Relaxed crystal structures

Nd3Bi7 (Immm), relaxed in r2SCAN+rVV10:
{"group": "Immm", "cell": {"a": 4.316, "b": 15.452, "c": 19.128}, "sites": [["Nd", "4i", 0, 0, 0.1715], ["Nd", "8l", 0, 0.1374, 0.3671], ["Bi", "2a", 0, 0, 0], ["Bi", "2c", 0.5, 0.5, 0], ["Bi", "4g", 0, 0.3425, 0], ["Bi", "4j", 0.5, 0, 0.2999], ["Bi", "8l", 0, 0.2121, 0.1966], ["Bi", "8l", 0, 0.3592, 0.4135]]}

Nd2OsSi2 (C2/m), relaxed in r2SCAN+rVV10:
{"group": "C2/m", "cell": {"a": 11.191, "b": 4.266, "c": 10.392, "beta": 120.41}, "sites": [["Nd", "4i", 0.0103, 0, 0.1778], ["Nd", "4i", 0.1872, 0, 0.6036], ["Os", "4i", 0.2759, 0, 0.1233], ["Si", "4i", 0.3376, 0, 0.9327], ["Si", "4i", 0.493, 0, 0.3706]]}

NdPtAl3 (I4mm), relaxed in r2SCAN+rVV10:
{"group": "I4mm", "cell": {"a": 4.294, "c": 10.654}, "sites": [["Nd", "2a", 0, 0, 0], ["Pt", "2a", 0, 0, 0.36], ["Al", "2a", 0, 0, 0.5875], ["Al", "4b", 0, 0.5, 0.2452]]}

NdPt2In7 (I4/mmm), relaxed in r2SCAN+rVV10:
{"group": "I4/mmm", "cell": {"a": 4.608, "c": 21.669}, "sites": [["Nd", "2a", 0, 0, 0], ["Pt", "4e", 0, 0, 0.1744], ["In", "2b", 0, 0, 0.5], ["In", "4d", 0, 0.5, 0.25], ["In", "8g", 0, 0.5, 0.1075]]}

Nd3Ni2Al5 (P4/mbm), relaxed in r2SCAN+rVV10:
{"group": "P4/mbm", "cell": {"a": 9.86, "c": 4.092}, "sites": [["Nd", "2a", 0, 0, 0], ["Nd", "4g", 0.1765, 0.6765, 0], ["Ni", "4g", 0.3805, 0.8805, 0], ["Al", "2c", 0, 0.5, 0.5], ["Al", "8j", 0.0652, 0.2381, 0.5]]}

NdTiBi3 (Pbcm), relaxed in r2SCAN+rVV10:
{"group": "Pbcm", "cell": {"a": 13.526, "b": 6.529, "c": 6.325}, "sites": [["Nd", "4d", 0.1872, 0.0096, 0.25], ["Ti", "4c", 0.5908, 0.25, 0], ["Bi", "4c", 0.9973, 0.25, 0], ["Bi", "4d", 0.2693, 0.5145, 0.25], ["Bi", "4d", 0.429, 0.1059, 0.25]]}
